Relaxed structures: amorphous Ge26Se52Te22

A learned potential made each cell by melting and quenching, and DFT then relaxed it at 0 K.

A cell of the glass, with its volume free (Ge26Se52Te22), relaxed in r2SCAN+rVV10:
100
Lattice="14.9863 0 0 0 14.9863 0 0 0 14.9863" pbc="T T T"
Se 13.329 3.727 0.011
Ge 1.002 13.041 0.042
Ge 4.075 13.408 0.074
Se 13.118 7.69 0.316
Te 3.482 4.578 0.449
Se 5.775 11.77 0.416
Se 14.697 14.961 0.531
Ge 8.615 6.712 0.86
Se 10.246 4.99 0.966
Se 8.046 1.893 1.551
Se 9.378 8.788 1.705
Se 4.726 8.797 1.78
Ge 2.367 8.397 1.92
Se 2.573 12.922 1.855
Ge 5.979 0.755 2.002
Se 9.796 13.23 2.031
Ge 11.662 8.302 2.07
Se 7.013 5.603 2.229
Se 11.707 1.678 2.433
Ge 9.619 0.544 2.674
Se 0.685 4.83 2.656
Se 0.701 9.925 2.671
Se 12.222 10.42 3.029
Ge 5.622 7.226 3.283
Se 4.529 2.049 3.392
Se 6.087 13.793 3.352
Ge 1.998 6.58 3.601
Se 0.203 1.251 3.77
Se 12.15 6.814 3.855
Ge 12.919 0.706 4.248
Se 4.108 5.667 4.21
Ge 10.401 13.181 4.339
Se 12.795 13.339 4.534
Ge 0.173 3.507 4.581
Se 3.395 10.276 4.838
Ge 4.935 0.244 4.88
Se 6.783 8.543 4.905
Se 9.318 0.215 5
Ge 1.142 9.588 4.971
Se 10.34 7.55 5.148
Ge 11.298 9.767 5.154
Te 12.784 4.089 5.483
Se 0.847 7.315 5.549
Se 9.624 11.41 5.694
Se 3.225 13.944 5.915
Se 1.929 3.883 6.145
Se 14.786 10.958 6.371
Te 12.582 1.622 6.678
Te 5.943 4.802 6.818
Se 5.96 1.064 6.875
Ge 6.264 7.381 6.92
Se 6.195 11.317 6.932
Te 13.029 9.278 7.008
Ge 3.993 10.276 7.106
Se 9.7 3.398 7.594
Ge 4.322 14.602 7.904
Se 8.285 7.983 8.046
Se 4.254 8.064 7.965
Se 8.851 14.447 8.096
Te 0.497 0.767 8.226
Ge 0.831 3.366 8.21
Se 2.493 11.525 8.372
Se 12.648 13.056 8.491
Ge 7.746 4.345 8.619
Se 13.954 4.751 8.821
Te 5.948 12.693 9.049
Ge 9.213 1.625 9.077
Te 1.002 8.144 9.375
Ge 10.67 13.885 9.496
Te 2.768 0.434 9.804
Se 2.343 4.132 9.899
Se 7.263 2.519 10.103
Te 8.141 6.465 10.06
Ge 0.591 5.726 10.288
Se 11.042 1.039 10.479
Te 4.191 11.103 10.53
Se 13.635 13.448 10.666
Se 9.975 12.164 11
Se 12.754 9.595 11.181
Te 0.319 9.582 11.605
Te 14.813 1.83 11.699
Te 4.109 6.83 11.74
Te 6.648 10.243 11.833
Ge 12.212 11.824 11.757
Te 11.256 5.994 12.079
Se 0.223 5.979 12.633
Te 10.034 8.287 12.902
Se 2.561 13.192 13.226
Te 13.409 0.081 13.34
Te 3.948 9.054 13.321
Ge 0.118 3.743 13.409
Te 5.289 5.006 13.427
Te 7.5 12.183 13.595
Se 7.804 7.246 13.672
Se 12.101 12.09 14.13
Se 2.065 2.774 14.38
Ge 12.035 5.665 14.533
Se 1.683 8.466 14.639
Te 14.368 10.955 14.622
Se 5.042 0.565 14.816

A cell of the glass, with its volume free (Ge26Se52Te22), relaxed in r2SCAN+rVV10:
100
Lattice="14.7816 0 0 0 14.7816 0 0 0 14.7816" pbc="T T T"
Se 0.509 3.222 0.03
Se 11.935 11.198 0.035
Te 13.101 7.396 0.151
Se 3.475 6.029 0.32
Te 9.037 8.156 0.548
Te 5.358 10.595 0.706
Ge 0.756 13.921 0.846
Se 8.487 2.013 1.111
Se 4.537 2.203 1.296
Ge 10.131 10.386 1.374
Se 0.2 11.705 1.58
Se 11.867 2.765 1.731
Te 8.308 12.255 1.692
Ge 4.421 4.512 1.924
Se 14.662 6.313 1.86
Se 6.668 5.205 2.374
Se 1.204 0.498 2.732
Te 10.534 4.705 2.748
Se 12.179 13.829 2.68
Ge 7.692 1.882 3.342
Se 4.948 8.121 3.265
Se 11.325 9.762 3.321
Se 3.723 11.972 3.377
Ge 11.495 1.197 3.471
Te 5.845 0.037 3.607
Ge 1.36 11.617 3.643
Se 2.946 4.709 3.797
Ge 14.098 14.427 3.953
Te 13.888 6.993 4.175
Se 6.802 3.923 4.318
Te 7.69 11.646 4.409
Se 1.434 9.405 4.471
Ge 3.788 9.812 4.458
Se 9.499 1.184 4.74
Ge 9.537 9.925 4.861
Te 12.007 5.084 4.964
Te 4.349 6.398 5.079
Se 8.474 7.828 5.136
Se 13.107 1.336 5.257
Se 0.205 12.771 5.37
Te 6.651 14.292 6.208
Te 2.87 0.517 6.359
Se 0.265 3.723 6.514
Se 4.696 9.853 6.669
Se 13.697 8.854 6.946
Se 10.471 10.827 6.903
Te 5.22 1.67 7.25
Te 3.942 12.217 7.242
Ge 8.364 7.926 7.5
Ge 1.261 1.956 7.779
Se 6.525 6.487 7.934
Se 8.922 3.942 7.968
Ge 11.619 9.058 8.031
Se 10.471 7.005 8.176
Te 11.208 2.989 8.264
Se 1.983 7.044 8.275
Se 1.661 11.585 8.372
Ge 0.857 4.949 8.463
Se 14.501 0.311 8.58
Te 8.085 10.265 8.676
Te 10.583 0.281 8.776
Ge 14.62 7.821 8.888
Se 13.573 5.735 9.413
Se 8.206 0.357 9.545
Se 2.131 3.272 9.558
Ge 1.304 13.572 9.587
Se 6.088 3.345 10.146
Se 6.016 9.56 10.147
Ge 6.325 7.245 10.201
Ge 8.259 4.256 10.279
Ge 12.195 9.851 10.292
Se 3.334 14.484 10.479
Se 14.505 9.35 10.677
Te 11.7 12.362 10.83
Se 8.302 6.455 11.242
Se 4.374 6.535 11.338
Se 13.314 2.445 11.713
Se 0.224 13.108 11.696
Ge 8.519 1.053 11.849
Se 9.672 3.121 11.811
Se 10.826 8.784 11.948
Se 3.58 11.082 12.013
Ge 5.237 4.441 12.054
Se 0.865 5.774 12.27
Ge 2.522 13.183 12.357
Se 3.525 2.942 12.656
Ge 0.471 1.207 12.807
Ge 10.713 11.001 12.786
Se 6.355 0.801 12.936
Ge 13.938 4.252 13.036
Te 10.247 14.482 13.188
Te 8.461 12.251 13.275
Te 7.102 9.278 13.717
Ge 2.206 4.547 13.779
Se 6.812 4.625 13.824
Se 12.013 5.347 13.886
Te 3.095 9.773 14.118
Se 13.754 14.764 14.388
Se 2.898 14.05 14.539
Ge 6.487 2.431 14.682

A cell of the glass, with its volume free (Ge26Se52Te22), relaxed in r2SCAN+rVV10:
100
Lattice="14.7707 0 0 0 14.7707 0 0 0 14.7707" pbc="T T T"
Te 2.568 6.38 0.165
Te 5.178 6.811 0.843
Ge 9.613 12.047 0.922
Ge 13.906 0.361 0.978
Se 10.377 6.539 0.993
Se 14.103 12.757 1.222
Te 11.45 1.113 1.378
Te 8.553 4.886 1.528
Se 7.883 10.627 1.706
Te 3.284 10.817 1.763
Se 5.492 2.935 1.946
Se 13.86 4.666 2.19
Se 1.461 8.973 2.163
Te 1.069 1.437 2.357
Se 6.574 12.427 2.495
Ge 11.957 6.019 2.696
Ge 4.916 5.127 2.779
Se 10.496 12.94 2.99
Te 12.861 8.439 3.139
Ge 14.235 2.898 3.739
Se 2.711 5.328 3.73
Ge 8.304 13.469 3.798
Ge 5.958 1.673 3.917
Se 4.762 14.425 3.901
Se 8.282 1.12 4.035
Se 7.78 7.599 4.269
Se 10.787 9.199 4.434
Se 1.429 11.717 4.436
Ge 1.793 9.362 4.493
Se 12.371 1.688 4.595
Se 10.957 5.145 4.639
Te 6.318 5.608 5.048
Se 4.073 8.858 5.031
Ge 9.93 7.149 5.346
Ge 3.762 6.55 5.483
Se 4.819 2.945 5.658
Se 0.548 3.456 5.793
Se 7.846 12.282 5.804
Se 0.211 8.306 5.918
Ge 4.553 14.218 6.315
Se 2.239 14.748 6.516
Ge 13.47 2.231 6.649
Ge 2.151 12.363 6.607
Se 4.476 11.905 6.871
Se 8.451 3.448 7.129
Se 10.252 0.234 7.266
Te 7.603 9.263 7.366
Te 11.587 11.272 7.492
Ge 9.45 12.773 7.475
Ge 6.261 2.612 7.553
Se 11.962 3.671 7.757
Te 2.724 5.997 7.806
Se 6.168 0.257 7.874
Te 10.487 6.904 7.9
Se 14.146 0.414 8.022
Ge 0.955 9.15 8.048
Se 6.587 7.07 8.192
Se 0.657 11.517 8.26
Ge 8.429 5.466 8.477
Te 3.312 8.426 8.889
Ge 11.98 14.693 8.888
Se 5.322 4.06 9.196
Se 8.235 12.711 9.522
Te 13.831 8.341 9.679
Ge 8.118 10.352 9.71
Se 12.089 12.465 9.695
Ge 12.63 3.201 9.958
Se 0.246 3.353 10.086
Te 2.169 13.603 10.209
Se 8.832 4.729 10.729
Se 11.557 1.261 10.816
Se 3.974 11.96 10.789
Se 10.101 9.578 10.851
Te 3.232 1.322 11.044
Ge 6.813 3.475 10.992
Se 6.269 9.812 11.071
Se 7.35 1.164 11.196
Se 12.065 5.074 11.314
Ge 7.524 7.573 11.413
Se 0.534 7.323 11.472
Ge 14.447 5.107 11.613
Te 5.02 6.542 11.708
Se 13.751 13.85 12.437
Te 5.28 0.582 12.629
Se 5.787 4.433 12.936
Te 7.471 12.026 12.903
Ge 9.213 10.04 13.043
Ge 3.181 11.49 13.035
Se 1.005 10.458 13.094
Te 2.684 4.02 13.376
Se 14.519 1.002 13.511
Se 0.144 4.4 13.811
Se 8.124 8.089 13.8
Ge 0.417 12.612 13.871
Te 11.549 2.97 14.077
Te 8.864 3.152 14.114
Se 2.596 13.576 14.051
Se 8.902 13.762 14.251
Se 4.631 10.219 14.492
Se 11.055 10.601 14.476

A cell of the glass, with its volume free (Ge26Se52Te22), relaxed in r2SCAN+rVV10:
100
Lattice="14.844 0 0 0 14.844 0 0 0 14.844" pbc="T T T"
Ge 7.465 7.728 0.312
Ge 1.651 3.019 0.647
Ge 5.142 1.348 0.787
Te 10.271 12.053 0.873
Te 10.898 0.962 1.007
Ge 13.559 3.404 1.186
Se 0.486 5.031 1.188
Se 12.353 10.604 1.276
Se 4.394 14.075 1.507
Ge 8.409 0.261 1.634
Se 3.826 3.171 1.596
Te 9.68 7.624 1.596
Se 0.149 1.528 1.756
Se 7.117 2.241 1.769
Se 5.703 8.223 1.862
Te 11.395 3.728 2.714
Se 1.788 11.266 2.968
Te 5.829 5.968 3.148
Te 12.023 14.347 3.1
Se 14.068 8.472 3.273
Te 8.144 9.62 3.404
Ge 12.316 10.127 3.549
Se 8.284 13.724 3.536
Te 3.316 0.124 3.673
Te 11.733 5.865 4.374
Ge 0.434 10.064 4.527
Ge 2.948 12.588 4.571
Se 2.176 5.184 4.748
Se 10.325 10.053 4.772
Se 4.849 11.172 4.787
Te 10.103 0.318 4.858
Te 3.895 7.036 4.873
Se 5.218 3.04 5.124
Te 8.038 7.06 5.225
Se 13.452 11.489 5.156
Te 12.722 2.033 5.659
Se 8.656 4.507 5.696
Se 1.584 1.676 5.978
Ge 3.132 3.494 6.172
Se 1.541 9.077 6.414
Se 1.402 12.89 6.37
Te 0.098 6.899 6.681
Ge 6.674 3.968 6.753
Te 12.553 4.633 6.778
Ge 5.701 11.542 6.959
Se 8.068 11.588 7.071
Te 12.483 7.88 7.52
Se 9.073 7.739 7.624
Se 5.648 5.809 7.92
Se 5.031 13.612 7.909
Se 5.337 9.498 8.132
Ge 12.672 1.344 8.179
Ge 7.71 9.518 8.257
Ge 2.762 13.14 8.308
Ge 1.473 1.935 8.355
Se 3.026 3.752 8.538
Se 7.023 2.497 8.577
Se 13.221 13.894 8.575
Te 10.919 12.814 8.757
Se 10.473 1.931 8.899
Se 14.288 2.696 9.336
Te 2.189 10.882 9.461
Ge 6.581 4.55 9.692
Se 1.865 14.835 9.696
Ge 12.822 7.281 10.04
Ge 10.103 14.819 10.231
Se 8.532 9.663 10.502
Se 0.248 7.869 10.638
Se 12.229 5.1 10.746
Se 8.346 5.69 10.843
Se 7.809 14.47 10.827
Se 14.04 11.904 11.17
Se 5.115 7.889 11.437
Se 11.69 8.89 11.427
Se 5.276 3.899 11.538
Se 5.581 11.833 11.504
Ge 6.576 9.691 11.808
Ge 3.347 11.136 11.771
Ge 13.903 9.509 11.89
Se 11.663 0.328 11.972
Te 1.301 5.044 12.266
Ge 7.342 4.458 12.603
Ge 12.196 12.973 12.642
Ge 13.547 5.042 12.774
Te 3.183 8.776 12.883
Ge 7.496 0.703 12.966
Se 8.874 2.644 13.144
Se 1.73 2.694 13.104
Te 10.239 11.326 13.102
Se 5.161 1.152 13.245
Se 2.543 12.881 13.209
Ge 0.347 12.12 13.326
Se 12.886 2.99 13.734
Te 10.349 6.109 14.025
Se 0.167 9.81 13.985
Se 7.369 9.842 14.041
Se 12.809 6.775 14.254
Se 13.725 13.607 14.396
Se 6.526 5.631 14.509
Se 7.728 13.796 14.607

A cell of the glass, with its volume free (Ge26Se52Te22), relaxed in r2SCAN+rVV10:
100
Lattice="14.8484 0 0 0 14.8484 0 0 0 14.8484" pbc="T T T"
Se 13.329 2.234 0.113
Se 8.304 4.441 0.203
Ge 9.865 12.847 0.409
Se 9.587 1.424 0.91
Te 3.015 3.429 0.857
Ge 7.755 6.624 0.897
Se 10.008 10.521 0.853
Ge 14.748 10.534 0.98
Ge 2.476 13.144 1.101
Se 1.103 0.168 1.55
Te 5.554 0.062 1.722
Se 0.763 8.486 1.729
Se 6.376 10.78 1.834
Te 5.522 6.774 2.217
Se 9.593 7.275 2.298
Te 0.864 4.677 2.384
Se 14.067 12.291 2.409
Te 5.018 4.097 2.563
Ge 8.587 11.194 2.63
Se 9.134 13.507 2.582
Ge 5.389 12.633 2.947
Se 3.081 12.009 3.085
Te 10.114 5.135 3.493
Se 12.054 9.225 3.538
Ge 14.209 8.191 3.684
Ge 0.994 0.498 3.914
Se 13.563 1.273 3.978
Se 13.843 5.998 4.181
Ge 13.356 11.045 4.264
Se 2.843 1.798 4.612
Ge 1.636 3.862 4.74
Se 8.948 10.077 4.721
Se 9.939 1.705 4.751
Se 7.855 5.044 4.814
Se 5.031 9.258 5.008
Se 6.398 13.008 5.046
Se 0.285 9.83 5.239
Ge 6.841 10.712 5.567
Se 12 12.518 5.555
Se 0.751 13.693 5.665
Ge 13.365 14.465 5.693
Ge 8.201 2.967 5.803
Se 2.944 5.5 5.933
Se 6.057 1.979 5.967
Se 14.816 3.511 6.429
Se 3.254 11.872 6.774
Ge 10.273 0.761 6.937
Ge 4.503 9.925 7.225
Se 9.253 13.475 7.23
Ge 1.065 5.393 7.383
Se 14.505 7.331 7.507
Se 12.535 0.72 7.663
Te 10.607 6.52 7.737
Se 6.738 10.458 7.929
Ge 6.408 1.742 8.325
Te 8.981 2.612 8.395
Se 3.25 8.385 8.486
Te 11.101 10.35 8.609
Te 2.287 0.205 8.807
Se 0.259 11.312 8.805
Ge 2.372 12.428 8.883
Te 12.073 4.682 9.184
Te 6.411 5.408 9.187
Se 6.144 14.365 9.156
Se 5.074 3.268 9.571
Ge 14.129 6.273 9.579
Te 8.597 13.875 9.631
Se 1.379 5.119 9.741
Te 9.716 8.188 9.715
Ge 3.808 9.412 10.555
Se 3.782 11.817 10.701
Te 11.599 11.946 10.731
Se 13.496 2.58 10.965
Te 8.46 5.079 11.022
Se 6.082 8.826 10.965
Se 13.677 8.015 11.132
Te 3.497 0.527 11.195
Te 14.372 11.644 11.227
Te 14.107 14.836 11.368
Se 2.374 8.499 12.222
Se 10.357 1.542 12.274
Te 1.309 0.556 13.008
Ge 13.182 6.704 13.042
Te 6.258 1.9 13.068
Ge 13.315 3.64 13.056
Ge 6.983 4.42 13.086
Se 11.432 5.099 13.052
Se 4.918 5.558 13.115
Ge 5.713 7.823 13.099
Se 0.18 5.244 13.474
Se 8.187 13.34 13.598
Ge 8.52 0.854 13.681
Se 7.87 8.207 13.979
Se 13.08 10.162 14.139
Te 3.841 9.272 14.152
Ge 11.446 0.988 14.327
Se 1.404 11.69 14.386
Se 11.999 13.535 14.477
Se 4.357 13.791 14.642
Se 12.247 8.072 14.721

A cell of the glass, with its volume free (Ge26Se52Te22), relaxed in r2SCAN+rVV10:
100
Lattice="14.697 0 0 0 14.697 0 0 0 14.697" pbc="T T T"
Ge 4.02 0.274 0.361
Ge 3.301 3.889 0.578
Se 4.293 5.984 0.998
Ge 8.537 4.436 1.068
Se 1.754 0.555 1.166
Se 10.339 2.913 1.45
Se 13.416 5.369 1.453
Se 9.635 6.497 1.515
Se 5.734 13.967 1.677
Ge 10.72 11.958 1.87
Te 13.309 7.82 2.183
Ge 11.236 4.948 2.346
Te 8.483 10.731 2.391
Se 10.239 14.207 2.442
Se 6.911 3.644 2.678
Se 2.677 3.136 2.77
Se 6.498 7.724 2.946
Se 4.563 10.93 3.377
Se 12.213 10.947 3.421
Te 1.106 12.793 3.449
Se 2.292 8.097 3.684
Se 13.046 1.984 3.839
Ge 6.172 5.538 3.844
Ge 4.819 13.278 3.771
Ge 0.069 7.345 4.307
Te 3.518 4.992 4.493
Ge 10.05 10.584 4.503
Se 2.834 14.35 4.488
Se 10.946 5.15 4.685
Ge 10.664 14.267 4.779
Se 14.691 5.023 4.903
Ge 7.614 8.035 5.062
Se 12.994 14.68 5.078
Se 6.696 13.701 5.162
Se 9.47 1.571 5.274
Ge 11.457 2.931 5.333
Se 9.952 8.35 5.338
Te 0.846 10.856 5.345
Ge 4.583 10.213 5.623
Se 3.397 8.108 5.782
Se 7.154 5.906 5.981
Se 4.16 3.349 6.345
Se 13.977 8.26 6.347
Se 6.789 9.801 6.41
Te 9.935 12.366 6.379
Ge 14.149 5.962 7.039
Se 0.936 1.707 7.121
Se 3.814 11.827 7.204
Te 14.051 12.452 7.251
Ge 5.787 13.185 7.319
Te 12.117 2.97 7.868
Ge 2.279 3.441 7.938
Se 12.039 5.52 7.994
Te 8.05 3.38 8.108
Se 5.028 0.497 8.372
Se 1.34 5.571 8.46
Se 11.595 9.375 8.649
Se 12.618 14.527 8.932
Te 7.779 7.453 9.147
Ge 13.609 10.624 9.101
Te 7.406 12.19 9.117
Se 8.842 14.303 9.071
Ge 14.677 0.826 9.197
Ge 7.128 1.241 9.227
Se 0.486 8.865 9.542
Te 6.515 5.144 9.713
Te 1.835 13.809 9.835
Se 3.532 3.136 9.962
Te 4.156 8.79 10.287
Se 14.402 2.549 10.82
Se 10.243 3.545 10.917
Ge 10.856 9.188 10.904
Se 10.156 11.473 10.981
Se 3.089 11.007 11.105
Se 9.356 7.396 11.19
Se 13.754 11.7 11.235
Se 6.559 1.784 11.461
Ge 0.883 10.192 11.486
Ge 1.919 2.55 11.669
Te 13.165 6.322 11.682
Te 2.841 6.711 11.664
Ge 2.191 0.123 12.155
Te 6.453 9.887 12.264
Ge 8.578 2.667 12.381
Se 12.349 8.532 12.666
Te 11.731 4.376 12.914
Se 4.105 13.744 13.045
Se 6.369 7.548 13.229
Ge 9.578 11.799 13.245
Se 8.027 13.58 13.439
Te 1.356 4.304 13.586
Se 7.624 4.513 13.591
Se 0.734 9.272 13.717
Ge 4.071 7.481 13.823
Te 0.338 14.333 13.926
Te 9.594 0.822 13.957
Se 8.407 9.959 14.079
Se 4.865 2.381 14.346
Se 11.65 11.954 14.389
Te 3.014 9.716 14.683
